Relaxed structures from a DFT study of these cases:
- a 2-atom Ru cluster on bare CoSi2(111), ending in a Si-Co-Si trilayer
- a single Ru adatom on bare CoSi2(111), ending in a Si-Co-Si trilayer
- a 3-atom Ru cluster on bare CoSi2(111), ending in a Si-Co-Si trilayer
- a 4-atom Ru cluster on bare CoSi2(111), ending in a Si-Co-Si trilayer
- a 5-atom Ru cluster on bare CoSi2(111), ending in a Si-Co-Si trilayer
- a 6-atom Ru cluster on bare CoSi2(111), ending in a Si-Co-Si trilayer

They can include metastable forms and reference structures, such as a clean host or a free molecule. Learned potentials proposed many of the starting structures, and made any amorphous part.

A slab (Co27Ru3Si54, net moment 1.4 μB), relaxed in r2SCAN+rVV10 with the first 27 atoms held:
84
Lattice="11.2586 0 0 -5.6293 9.7502 0 0 0 26.1" pbc="T T F"
Si 0 0 2
Si 3.753 0 2
Si 7.506 0 2
Si -1.876 3.25 2
Si 1.876 3.25 2
Si 5.629 3.25 2
Si -3.753 6.5 2
Si 0 6.5 2
Si 3.753 6.5 2
Co 0 2.167 2.766
Co 3.753 2.167 2.766
Co 7.506 2.167 2.766
Co -1.876 5.417 2.766
Co 1.876 5.417 2.766
Co 5.629 5.417 2.766
Co -3.753 8.667 2.766
Co 0 8.667 2.766
Co 3.753 8.667 2.766
Si 1.876 1.083 3.532
Si 5.629 1.083 3.532
Si 9.382 1.083 3.532
Si 0 4.333 3.532
Si 3.753 4.333 3.532
Si 7.506 4.333 3.532
Si -1.876 7.584 3.532
Si 1.876 7.584 3.532
Si 5.629 7.584 3.532
Si 0.007 2.162 5.028
Si 3.773 2.155 5.021
Si 7.514 2.161 5.039
Si -1.842 5.397 5.013
Si 1.884 5.413 5.028
Si 5.582 5.391 5.007
Si -3.755 8.72 5.007
Si 0.009 8.662 5.039
Si 3.688 8.704 5.016
Co 5.56 7.623 5.796
Co 1.896 1.074 5.852
Co 5.659 1.066 5.869
Co 9.384 1.085 5.875
Co -0.006 4.337 5.852
Co 3.77 4.321 5.852
Co 7.514 4.363 5.922
Co -1.898 7.561 5.922
Co 1.875 7.581 5.875
Si 7.406 6.557 6.228
Si 1.882 3.247 6.616
Si 0.012 0.028 6.663
Si 3.782 0.046 6.683
Si -1.824 3.215 6.684
Si 5.604 3.202 6.683
Si 0.057 6.472 6.684
Si 3.734 6.475 6.664
Si 1.905 9.734 6.75
Si 5.632 7.582 8.002
Si 1.924 1.076 8.12
Si 7.507 4.026 8.104
Si 0.025 4.319 8.128
Si 3.783 4.296 8.12
Si -1.609 7.736 8.104
Si 9.42 1.042 8.185
Si 5.687 1.05 8.171
Si 1.931 7.571 8.185
Co -3.438 6.319 8.351
Co 1.893 3.24 8.88
Co -1.825 3.188 9.034
Co 0.079 6.486 9.034
Co 3.811 6.471 8.991
Co -5.575 9.715 8.991
Co 3.84 0.036 9.051
Co 5.642 3.156 9.051
Co 1.926 9.721 9.098
Si 0.091 2.142 9.558
Si 3.695 2.2 9.603
Si 1.944 5.35 9.558
Si 3.84 8.616 9.694
Si 7.56 2.141 9.809
Si 0.049 8.633 9.809
Si 5.263 5.131 9.993
Si -1.443 5.167 10.002
Si -3.688 9.127 9.993
Ru 6.171 7.271 10.165
Ru 7.535 4.704 10.286
Ru -2.183 7.374 10.286

A slab (Co27Ru3Si54, net moment 0.6 μB), relaxed in RPBE with the first 27 atoms held:
84
Lattice="11.2586 0 0 -5.6293 9.7502 0 0 0 26.1" pbc="T T F"
Si 0 0 2
Si 3.753 0 2
Si 7.506 0 2
Si -1.876 3.25 2
Si 1.876 3.25 2
Si 5.629 3.25 2
Si -3.753 6.5 2
Si 0 6.5 2
Si 3.753 6.5 2
Co 0 2.167 2.766
Co 3.753 2.167 2.766
Co 7.506 2.167 2.766
Co -1.876 5.417 2.766
Co 1.876 5.417 2.766
Co 5.629 5.417 2.766
Co -3.753 8.667 2.766
Co 0 8.667 2.766
Co 3.753 8.667 2.766
Si 1.876 1.083 3.532
Si 5.629 1.083 3.532
Si 9.382 1.083 3.532
Si 0 4.333 3.532
Si 3.753 4.333 3.532
Si 7.506 4.333 3.532
Si -1.876 7.584 3.532
Si 1.876 7.584 3.532
Si 5.629 7.584 3.532
Si -0.001 2.165 5.057
Si 3.748 2.166 5.054
Si 7.506 2.166 5.063
Si -1.862 5.428 5.064
Si 1.873 5.418 5.059
Si 5.628 5.421 5.054
Si -0.003 8.649 5.064
Si -3.744 8.662 5.058
Si 3.754 8.668 5.057
Co 1.882 1.08 5.905
Co 5.624 1.07 5.931
Co 9.374 1.088 5.928
Co 0 4.333 5.928
Co 3.753 4.333 5.91
Co 7.514 4.344 5.931
Co 1.876 7.583 5.928
Co 5.635 7.58 5.905
Co -1.874 7.582 5.965
Si 5.616 3.258 6.746
Si 0 0 6.765
Si -1.856 3.243 6.784
Si 1.879 3.248 6.757
Si -3.759 6.52 6.793
Si 0.007 6.496 6.781
Si 3.756 6.498 6.757
Si -1.896 9.745 6.793
Si 1.893 9.736 6.784
Si 1.874 1.065 8.222
Si 5.639 1.109 8.182
Si 3.786 4.314 8.223
Si 7.488 4.312 8.181
Si 5.644 7.595 8.222
Si 9.382 1.083 8.256
Si -0.003 4.316 8.264
Si -1.915 7.605 8.303
Si 1.889 7.595 8.264
Co 11.254 0.003 9.108
Co 1.902 3.224 9.097
Co 5.638 3.245 9.119
Co -0.005 6.503 9.128
Co 3.788 6.492 9.096
Co 3.739 0.044 9.183
Co 7.51 0.008 9.153
Co 9.378 3.243 9.153
Co 7.46 6.49 9.183
Si 1.897 5.405 9.74
Si 0.014 2.159 9.764
Si -3.777 8.68 9.758
Si 3.767 8.659 9.764
Si -1.751 5.465 9.969
Si 0.021 8.534 9.969
Si 7.708 2.05 10.187
Si 3.646 2.45 10.22
Si 5.329 5.368 10.22
Ru 5.571 1.074 10.58
Ru 7.484 4.388 10.58
Ru 5.36 3.406 11.644

A slab (Co27Ru4Si54, net moment 1.4 μB), relaxed in r2SCAN+rVV10 with the first 27 atoms held:
85
Lattice="11.2586 0 0 -5.6293 9.7502 0 0 0 26.1" pbc="T T F"
Si 0 0 2
Si 3.753 0 2
Si 7.506 0 2
Si -1.876 3.25 2
Si 1.876 3.25 2
Si 5.629 3.25 2
Si -3.753 6.5 2
Si 0 6.5 2
Si 3.753 6.5 2
Co 0 2.167 2.766
Co 3.753 2.167 2.766
Co 7.506 2.167 2.766
Co -1.876 5.417 2.766
Co 1.876 5.417 2.766
Co 5.629 5.417 2.766
Co -3.753 8.667 2.766
Co 0 8.667 2.766
Co 3.753 8.667 2.766
Si 1.876 1.083 3.532
Si 5.629 1.083 3.532
Si 9.382 1.083 3.532
Si 0 4.333 3.532
Si 3.753 4.333 3.532
Si 7.506 4.333 3.532
Si -1.876 7.584 3.532
Si 1.876 7.584 3.532
Si 5.629 7.584 3.532
Si -0.013 2.174 5.039
Si 3.748 2.169 5.033
Si 7.506 2.175 5.039
Si -1.884 5.413 5.039
Si 1.87 5.424 5.043
Si 5.62 5.422 5.04
Si -3.758 8.669 5.033
Si -0.005 8.67 5.033
Si 3.743 8.668 5.043
Co 3.744 4.325 5.846
Co 5.633 7.595 5.846
Co 1.861 1.093 5.854
Co 5.63 1.091 5.855
Co 9.375 1.087 5.854
Co -0.007 4.338 5.854
Co 7.495 4.34 5.851
Co -1.883 7.578 5.855
Co 1.857 7.594 5.852
Si 3.743 0.006 6.626
Si 9.37 3.257 6.621
Si 3.744 6.505 6.615
Si 7.512 0.001 6.662
Si 11.232 0 6.658
Si 1.863 3.272 6.658
Si 5.623 3.273 6.658
Si 0.002 6.494 6.662
Si 7.483 6.494 6.658
Si 1.915 1.061 8.064
Si 5.569 1.057 8.067
Si 9.373 1.072 8.142
Si 0.005 4.347 8.142
Si 3.741 4.328 8.131
Si 7.482 4.348 8.143
Si -1.884 7.649 8.067
Si 1.854 7.596 8.138
Si 5.628 7.596 8.131
Co 9.372 3.256 8.927
Co 3.742 6.506 8.9
Co 3.742 0.006 8.961
Co 7.5 0.011 8.991
Co 11.242 0.007 8.985
Co 1.862 3.261 8.985
Co 5.619 3.261 8.984
Co -0.012 6.499 8.991
Co 7.491 6.503 8.983
Si 1.884 5.436 9.526
Si 5.6 5.434 9.524
Si 3.74 8.651 9.526
Si -0.129 2.241 9.717
Si 7.607 2.25 9.72
Si -1.898 5.287 9.72
Si 3.741 2.368 9.926
Si -3.933 8.576 9.926
Si 0.15 8.58 9.919
Ru 1.822 1.115 10.432
Ru 5.661 1.119 10.438
Ru -1.891 7.538 10.438
Ru 3.744 0.005 11.558

A slab (Co27Ru4Si54, net moment 1.2 μB), relaxed in r2SCAN+rVV10 with the first 27 atoms held:
85
Lattice="11.2586 0 0 -5.6293 9.7502 0 0 0 26.1" pbc="T T F"
Si 0 0 2
Si 3.753 0 2
Si 7.506 0 2
Si -1.876 3.25 2
Si 1.876 3.25 2
Si 5.629 3.25 2
Si -3.753 6.5 2
Si 0 6.5 2
Si 3.753 6.5 2
Co 0 2.167 2.766
Co 3.753 2.167 2.766
Co 7.506 2.167 2.766
Co -1.876 5.417 2.766
Co 1.876 5.417 2.766
Co 5.629 5.417 2.766
Co -3.753 8.667 2.766
Co 0 8.667 2.766
Co 3.753 8.667 2.766
Si 1.876 1.083 3.532
Si 5.629 1.083 3.532
Si 9.382 1.083 3.532
Si 0 4.333 3.532
Si 3.753 4.333 3.532
Si 7.506 4.333 3.532
Si -1.876 7.584 3.532
Si 1.876 7.584 3.532
Si 5.629 7.584 3.532
Si 0.001 2.167 5.025
Si 3.761 2.171 5.031
Si 7.499 2.17 5.03
Si -1.874 5.418 5.032
Si 1.875 5.418 5.032
Si 5.63 5.408 5.03
Si -3.751 8.666 5.025
Si 0 8.664 5.032
Si 3.752 8.666 5.025
Co 0.001 4.319 5.85
Co -1.888 7.59 5.85
Co 1.889 7.59 5.85
Co 1.885 1.087 5.856
Co 5.63 1.082 5.858
Co 9.375 1.087 5.856
Co 3.752 4.333 5.857
Co 7.508 4.333 5.858
Co 5.63 7.574 5.856
Si 0.001 -0.001 6.632
Si 5.63 3.25 6.644
Si 0.001 6.499 6.625
Si -1.879 3.265 6.671
Si 1.881 3.265 6.671
Si -3.741 6.489 6.67
Si 3.742 6.489 6.671
Si -1.861 9.745 6.671
Si 1.862 9.745 6.671
Si 1.832 1.056 8.069
Si 5.63 1.067 8.143
Si 9.427 1.057 8.069
Si 0 4.324 8.132
Si 3.74 4.341 8.142
Si 7.52 4.341 8.143
Si -1.884 7.588 8.132
Si 1.885 7.588 8.132
Si 5.63 7.636 8.069
Co 5.63 3.25 8.946
Co 0 6.5 8.906
Co 0.001 -0.001 8.964
Co 3.757 0.005 8.992
Co 7.502 0.004 8.993
Co 1.883 3.251 8.993
Co 9.377 3.251 8.993
Co 3.755 6.494 8.993
Co 7.504 6.494 8.992
Si -1.857 5.428 9.537
Si 1.857 5.427 9.536
Si 0 8.644 9.537
Si 3.873 2.235 9.739
Si 7.387 2.235 9.738
Si 5.63 5.279 9.739
Si 0.001 2.342 9.904
Si -3.602 8.579 9.902
Si 3.601 8.578 9.904
Ru 1.917 1.106 10.451
Ru 9.343 1.105 10.451
Ru 5.629 7.537 10.451
Ru 0 0 11.577

A slab (Co27Ru4Si54, net moment 6.9 μB), relaxed in r2SCAN+rVV10 with the first 27 atoms held:
85
Lattice="11.2586 0 0 -5.6293 9.7502 0 0 0 26.1" pbc="T T F"
Si 0 0 2
Si 3.753 0 2
Si 7.506 0 2
Si -1.876 3.25 2
Si 1.876 3.25 2
Si 5.629 3.25 2
Si -3.753 6.5 2
Si 0 6.5 2
Si 3.753 6.5 2
Co 0 2.167 2.766
Co 3.753 2.167 2.766
Co 7.506 2.167 2.766
Co -1.876 5.417 2.766
Co 1.876 5.417 2.766
Co 5.629 5.417 2.766
Co -3.753 8.667 2.766
Co 0 8.667 2.766
Co 3.753 8.667 2.766
Si 1.876 1.083 3.532
Si 5.629 1.083 3.532
Si 9.382 1.083 3.532
Si 0 4.333 3.532
Si 3.753 4.333 3.532
Si 7.506 4.333 3.532
Si -1.876 7.584 3.532
Si 1.876 7.584 3.532
Si 5.629 7.584 3.532
Si 0.008 2.152 5.029
Si 3.742 2.158 5.034
Si 7.508 2.175 5.037
Si -1.889 5.409 5.035
Si 1.883 5.393 5.038
Si 5.639 5.413 5.037
Si -3.759 8.679 5.029
Si -0.018 8.684 5.039
Si 3.786 8.685 5.04
Co -0.002 4.308 5.842
Co -1.899 7.593 5.842
Co 1.89 7.592 5.783
Co 1.871 1.078 5.864
Co 5.618 1.094 5.852
Co 9.398 1.094 5.855
Co 3.757 4.316 5.85
Co 7.507 4.333 5.878
Co 5.649 7.591 5.854
Si 0.001 6.5 6.508
Si 3.75 0.002 6.65
Si 7.508 0.009 6.59
Si 1.877 3.244 6.647
Si 3.762 6.497 6.58
Si 5.636 3.252 6.688
Si 9.373 3.252 6.686
Si 7.504 6.49 6.686
Si 5.627 9.748 6.672
Si 1.9 7.598 8.046
Si 5.637 1.107 8.144
Si 9.369 1.111 8.15
Si -0.031 4.316 8.136
Si 3.778 4.324 8.143
Si -1.905 7.562 8.137
Si 5.65 7.556 8.148
Si 1.869 1.076 8.161
Si 7.505 4.332 8.182
Co 0.031 6.516 8.765
Co 1.873 3.269 8.941
Co 3.738 6.504 8.879
Co -1.858 9.734 8.944
Co 1.874 9.734 8.895
Co -1.885 3.268 9.001
Co 5.636 3.253 8.998
Co -3.741 6.481 9.001
Co 5.595 9.728 8.973
Si 0.001 2.162 9.602
Si 3.745 2.16 9.589
Si -3.755 8.668 9.604
Si 7.506 2.13 9.683
Si 1.85 5.38 9.707
Si 5.593 5.436 9.688
Si -1.789 5.466 9.742
Si -0.045 8.656 9.713
Si 3.77 8.671 9.761
Ru 0.423 6.735 11.148
Ru 3.107 6.797 11.216
Ru 1.819 9.009 11.225
Ru 1.684 7.44 13.114

A slab (Co27Ru4Si54, net moment 1.1 μB), relaxed in RPBE with the first 27 atoms held:
85
Lattice="11.2586 0 0 -5.6293 9.7502 0 0 0 26.1" pbc="T T F"
Si 0 0 2
Si 3.753 0 2
Si 7.506 0 2
Si -1.876 3.25 2
Si 1.876 3.25 2
Si 5.629 3.25 2
Si -3.753 6.5 2
Si 0 6.5 2
Si 3.753 6.5 2
Co 0 2.167 2.766
Co 3.753 2.167 2.766
Co 7.506 2.167 2.766
Co -1.876 5.417 2.766
Co 1.876 5.417 2.766
Co 5.629 5.417 2.766
Co -3.753 8.667 2.766
Co 0 8.667 2.766
Co 3.753 8.667 2.766
Si 1.876 1.083 3.532
Si 5.629 1.083 3.532
Si 9.382 1.083 3.532
Si 0 4.333 3.532
Si 3.753 4.333 3.532
Si 7.506 4.333 3.532
Si -1.876 7.584 3.532
Si 1.876 7.584 3.532
Si 5.629 7.584 3.532
Si 0 2.166 5.056
Si 3.758 2.17 5.062
Si 7.5 2.17 5.061
Si -1.872 5.419 5.058
Si 1.872 5.419 5.058
Si 5.629 5.41 5.061
Si -3.753 8.667 5.056
Si 0 8.662 5.058
Si 3.753 8.667 5.056
Co 1.881 1.086 5.936
Co 5.629 1.079 5.926
Co 9.377 1.086 5.936
Co 0 4.319 5.92
Co 3.749 4.336 5.926
Co 7.51 4.336 5.926
Co -1.889 7.59 5.92
Co 1.888 7.59 5.92
Co 5.629 7.578 5.936
Si 0 6.5 6.75
Si 0 0 6.757
Si 5.629 3.25 6.752
Si -1.88 3.262 6.782
Si 1.879 3.262 6.782
Si -3.744 6.491 6.782
Si 3.744 6.491 6.782
Si -1.864 9.747 6.782
Si 1.864 9.747 6.782
Si 1.833 1.058 8.204
Si 9.425 1.058 8.204
Si 0 4.323 8.244
Si -1.886 7.589 8.244
Si 1.885 7.589 8.244
Si 5.629 7.633 8.204
Si 5.629 1.066 8.253
Si 3.738 4.342 8.253
Si 7.521 4.342 8.253
Co 0 0 9.149
Co 3.754 0.006 9.147
Co 7.505 0.006 9.147
Co 1.882 3.248 9.147
Co 9.377 3.248 9.147
Co 5.629 3.25 9.092
Co 0 6.5 9.079
Co 3.757 6.496 9.147
Co 7.501 6.496 9.147
Si -1.856 5.429 9.737
Si 1.856 5.429 9.737
Si 0 8.643 9.737
Si 3.88 2.24 9.937
Si 7.379 2.24 9.936
Si 5.629 5.27 9.937
Si 0 2.36 10.132
Si -3.586 8.571 10.13
Si 3.585 8.57 10.132
Ru 1.923 1.11 10.668
Ru 9.336 1.11 10.668
Ru 5.629 7.53 10.668
Ru 0 0 11.807

A slab (Co27Ru4Si54, net moment 3.7 μB), relaxed in RPBE with the first 27 atoms held:
85
Lattice="11.2586 0 0 -5.6293 9.7502 0 0 0 26.1" pbc="T T F"
Si 0 0 2
Si 3.753 0 2
Si 7.506 0 2
Si -1.876 3.25 2
Si 1.876 3.25 2
Si 5.629 3.25 2
Si -3.753 6.5 2
Si 0 6.5 2
Si 3.753 6.5 2
Co 0 2.167 2.766
Co 3.753 2.167 2.766
Co 7.506 2.167 2.766
Co -1.876 5.417 2.766
Co 1.876 5.417 2.766
Co 5.629 5.417 2.766
Co -3.753 8.667 2.766
Co 0 8.667 2.766
Co 3.753 8.667 2.766
Si 1.876 1.083 3.532
Si 5.629 1.083 3.532
Si 9.382 1.083 3.532
Si 0 4.333 3.532
Si 3.753 4.333 3.532
Si 7.506 4.333 3.532
Si -1.876 7.584 3.532
Si 1.876 7.584 3.532
Si 5.629 7.584 3.532
Si 0.018 2.157 5.054
Si 3.735 2.157 5.056
Si 7.506 2.166 5.065
Si -1.878 5.416 5.066
Si 1.876 5.364 5.072
Si 5.628 5.418 5.065
Si -3.752 8.687 5.054
Si -0.044 8.692 5.072
Si 3.807 8.698 5.074
Co 1.884 7.587 5.761
Co 7.503 4.333 5.903
Co 1.874 1.083 5.951
Co 5.609 1.106 5.952
Co 9.405 1.113 5.958
Co -0.013 4.303 5.953
Co 3.762 4.304 5.953
Co -1.908 7.588 5.953
Co 5.666 7.589 5.958
Si 7.508 0.003 6.673
Si 0.004 6.502 6.666
Si 3.758 6.499 6.674
Si 0.006 0.004 6.819
Si 3.744 0.005 6.814
Si 1.876 3.241 6.815
Si 5.635 3.253 6.817
Si 9.372 3.26 6.823
Si 7.51 6.488 6.822
Si 1.887 7.587 7.984
Si 7.498 4.331 8.141
Si 1.875 1.083 8.296
Si 5.674 1.131 8.307
Si 9.336 1.139 8.312
Si 3.817 4.348 8.308
Si -0.067 4.354 8.308
Si -1.892 7.517 8.307
Si 5.655 7.517 8.312
Co 0.144 6.584 8.973
Co 3.622 6.578 8.994
Co 1.878 9.596 8.99
Co 1.874 3.29 9.149
Co -1.843 9.73 9.147
Co 5.593 9.73 9.156
Co 5.774 3.332 9.263
Co 9.23 3.353 9.271
Co 7.52 6.32 9.27
Si -0.064 2.207 9.818
Si 3.81 2.2 9.816
Si -3.751 8.594 9.818
Si 7.504 1.889 10.065
Si 1.872 5.345 10.1
Si -1.609 5.572 10.101
Si 5.392 5.553 10.06
Si -0.066 8.701 10.1
Si 3.813 8.703 10.106
Ru 0.472 6.775 11.468
Ru 3.252 6.785 11.481
Ru 1.871 9.181 11.479
Ru 1.856 7.577 13.293

A slab (Co27Ru5Si54, net moment 0.7 μB), relaxed in r2SCAN+rVV10 with the first 27 atoms held:
86
Lattice="11.2586 0 0 -5.6293 9.7502 0 0 0 26.1" pbc="T T F"
Si 0 0 2
Si 3.753 0 2
Si 7.506 0 2
Si -1.876 3.25 2
Si 1.876 3.25 2
Si 5.629 3.25 2
Si -3.753 6.5 2
Si 0 6.5 2
Si 3.753 6.5 2
Co 0 2.167 2.766
Co 3.753 2.167 2.766
Co 7.506 2.167 2.766
Co -1.876 5.417 2.766
Co 1.876 5.417 2.766
Co 5.629 5.417 2.766
Co -3.753 8.667 2.766
Co 0 8.667 2.766
Co 3.753 8.667 2.766
Si 1.876 1.083 3.532
Si 5.629 1.083 3.532
Si 9.382 1.083 3.532
Si 0 4.333 3.532
Si 3.753 4.333 3.532
Si 7.506 4.333 3.532
Si -1.876 7.584 3.532
Si 1.876 7.584 3.532
Si 5.629 7.584 3.532
Si 0.001 2.168 5.033
Si 3.762 2.169 5.026
Si 7.48 2.17 5.037
Si -1.876 5.412 5.038
Si 1.875 5.408 5.035
Si 5.624 5.405 5.033
Si -3.747 8.663 5.026
Si -0.016 8.681 5.039
Si 3.746 8.669 5.027
Co 1.889 1.086 5.847
Co 9.368 1.095 5.848
Co 1.869 7.587 5.835
Co 5.63 7.583 5.819
Co 5.612 1.092 5.87
Co 0.007 4.322 5.857
Co 3.749 4.317 5.855
Co 7.498 4.323 5.858
Co -1.883 7.59 5.855
Si -0.017 6.485 6.645
Si 3.76 6.483 6.614
Si 7.501 6.491 6.613
Si 5.625 9.742 6.605
Si 7.476 0.014 6.652
Si -1.875 3.269 6.664
Si 1.877 3.265 6.68
Si 5.622 3.251 6.677
Si -1.868 9.738 6.681
Si 1.849 1.065 8.053
Si 9.349 1.072 8.07
Si -0.003 4.338 8.141
Si 3.734 4.336 8.145
Si 7.501 4.305 8.15
Si -1.859 7.589 8.139
Si 1.831 7.603 8.057
Si 5.631 7.58 8.068
Si 5.61 1.059 8.163
Co 11.245 -0.001 8.898
Co 3.734 6.514 8.899
Co 7.49 6.481 8.899
Co 7.476 0.005 8.97
Co 1.865 3.244 9.017
Co -1.868 3.252 8.98
Co 5.606 3.251 8.988
Co -0.007 6.492 8.953
Co -1.899 9.732 9.011
Si -1.884 5.422 9.517
Si 7.434 2.216 9.712
Si 1.855 5.325 9.709
Si 5.605 5.438 9.667
Si 3.829 8.623 9.714
Si -0.056 8.663 9.693
Si 3.824 2.233 9.78
Si -3.819 8.493 9.774
Si -0.002 2.381 9.955
Ru 1.865 1.027 10.398
Ru 9.403 1.079 10.444
Ru 1.935 7.517 10.445
Ru 4.532 6.906 11.233
Ru 5.643 9.009 11.249

A slab (Co27Ru5Si54, net moment 4.1 μB), relaxed in r2SCAN+rVV10 with the first 27 atoms held:
86
Lattice="11.2586 0 0 -5.6293 9.7502 0 0 0 26.1" pbc="T T F"
Si 0 0 2
Si 3.753 0 2
Si 7.506 0 2
Si -1.876 3.25 2
Si 1.876 3.25 2
Si 5.629 3.25 2
Si -3.753 6.5 2
Si 0 6.5 2
Si 3.753 6.5 2
Co 0 2.167 2.766
Co 3.753 2.167 2.766
Co 7.506 2.167 2.766
Co -1.876 5.417 2.766
Co 1.876 5.417 2.766
Co 5.629 5.417 2.766
Co -3.753 8.667 2.766
Co 0 8.667 2.766
Co 3.753 8.667 2.766
Si 1.876 1.083 3.532
Si 5.629 1.083 3.532
Si 9.382 1.083 3.532
Si 0 4.333 3.532
Si 3.753 4.333 3.532
Si 7.506 4.333 3.532
Si -1.876 7.584 3.532
Si 1.876 7.584 3.532
Si 5.629 7.584 3.532
Si 0.019 2.18 5.037
Si 3.758 2.179 5.03
Si 7.472 2.179 5.031
Si -1.88 5.425 5.036
Si 1.896 5.406 5.035
Si 5.614 5.407 5.024
Si 3.752 8.641 5.037
Si -3.742 8.657 5.036
Si -0.007 8.669 5.039
Co 1.9 1.089 5.837
Co 9.369 1.088 5.776
Co 1.878 7.565 5.844
Co 5.615 1.096 5.857
Co 0.013 4.345 5.85
Co 3.767 4.329 5.877
Co 7.484 4.339 5.863
Co -1.876 7.58 5.877
Co 5.631 7.555 5.854
Si -0.001 0.002 6.508
Si -1.863 3.25 6.585
Si 1.87 9.744 6.586
Si 5.61 3.229 6.707
Si 1.881 3.253 6.654
Si -3.741 6.526 6.695
Si 0.002 6.501 6.676
Si 3.748 6.494 6.666
Si -1.867 9.742 6.68
Si 9.373 1.111 8.026
Si 1.891 1.06 8.129
Si 5.614 1.072 8.146
Si -0.034 4.326 8.144
Si 7.5 4.38 8.06
Si 1.869 7.576 8.134
Si 5.667 7.566 8.147
Si 3.769 4.308 8.179
Si -1.905 7.582 8.177
Co 11.214 0.017 8.773
Co 7.538 0.01 8.867
Co 1.843 3.234 8.946
Co 9.352 3.22 8.888
Co 5.639 3.212 9.05
Co -3.759 6.53 9.049
Co 0.002 6.496 8.977
Co 3.765 6.511 8.969
Co -1.875 9.728 8.993
Si 3.717 2.148 9.591
Si 1.886 5.407 9.572
Si 0.049 8.673 9.63
Si -0.006 2.196 9.74
Si 3.765 8.626 9.735
Si -3.826 8.746 9.734
Si -1.749 5.482 9.827
Si 5.555 5.471 9.797
Si 7.439 1.972 9.945
Ru 7.589 4.284 10.385
Ru 10.945 0.21 11.131
Ru 8.247 0.193 11.336
Ru 9.381 2.542 11.266
Ru 9.819 1.038 13.048

A slab (Co27Ru5Si54), relaxed in RPBE with the first 27 atoms held:
86
Lattice="11.2586 0 0 -5.6293 9.7502 0 0 0 26.1" pbc="T T F"
Si 0 0 2
Si 3.753 0 2
Si 7.506 0 2
Si -1.876 3.25 2
Si 1.876 3.25 2
Si 5.629 3.25 2
Si -3.753 6.5 2
Si 0 6.5 2
Si 3.753 6.5 2
Co 0 2.167 2.766
Co 3.753 2.167 2.766
Co 7.506 2.167 2.766
Co -1.876 5.417 2.766
Co 1.876 5.417 2.766
Co 5.629 5.417 2.766
Co -3.753 8.667 2.766
Co 0 8.667 2.766
Co 3.753 8.667 2.766
Si 1.876 1.083 3.532
Si 5.629 1.083 3.532
Si 9.382 1.083 3.532
Si 0 4.333 3.532
Si 3.753 4.333 3.532
Si 7.506 4.333 3.532
Si -1.876 7.584 3.532
Si 1.876 7.584 3.532
Si 5.629 7.584 3.532
Si -0.003 2.167 5.063
Si 3.758 2.169 5.054
Si 7.483 2.165 5.062
Si -1.875 5.412 5.066
Si 1.874 5.413 5.063
Si 5.625 5.405 5.064
Si -3.747 8.664 5.057
Si -0.011 8.682 5.065
Si 3.746 8.671 5.058
Co 1.885 1.085 5.924
Co 5.612 1.093 5.942
Co 9.368 1.091 5.929
Co 0.007 4.323 5.928
Co 3.746 4.32 5.927
Co 7.501 4.318 5.922
Co -1.877 7.591 5.923
Co 1.871 7.589 5.913
Co 5.629 7.585 5.892
Si 3.759 6.488 6.738
Si 7.504 6.489 6.725
Si 5.624 9.744 6.73
Si 7.476 0.016 6.776
Si -1.873 3.265 6.782
Si 1.876 3.26 6.792
Si 5.622 3.255 6.793
Si -0.012 6.487 6.765
Si -1.871 9.74 6.796
Si 1.854 1.064 8.187
Si 9.356 1.069 8.209
Si -1.855 7.585 8.248
Si 1.843 7.61 8.19
Si 5.633 7.585 8.189
Si 5.61 1.064 8.279
Si 0 4.339 8.257
Si 3.735 4.341 8.259
Si 7.51 4.305 8.257
Co 7.476 0.013 9.136
Co 11.249 0 9.071
Co -1.859 3.248 9.141
Co 5.607 3.264 9.145
Co 0.002 6.492 9.116
Co 3.737 6.517 9.069
Co 7.494 6.482 9.05
Co 1.868 3.241 9.17
Co -1.9 9.728 9.169
Si -1.884 5.424 9.722
Si 7.426 2.233 9.924
Si 1.861 5.311 9.931
Si 5.615 5.446 9.889
Si 3.838 8.621 9.946
Si -0.062 8.669 9.902
Si 3.84 2.237 9.99
Si -3.814 8.477 9.999
Si 0.004 2.4 10.184
Ru 1.875 1.031 10.612
Ru 9.395 1.098 10.67
Ru 1.92 7.51 10.664
Ru 4.513 6.878 11.481
Ru 5.656 9.008 11.491
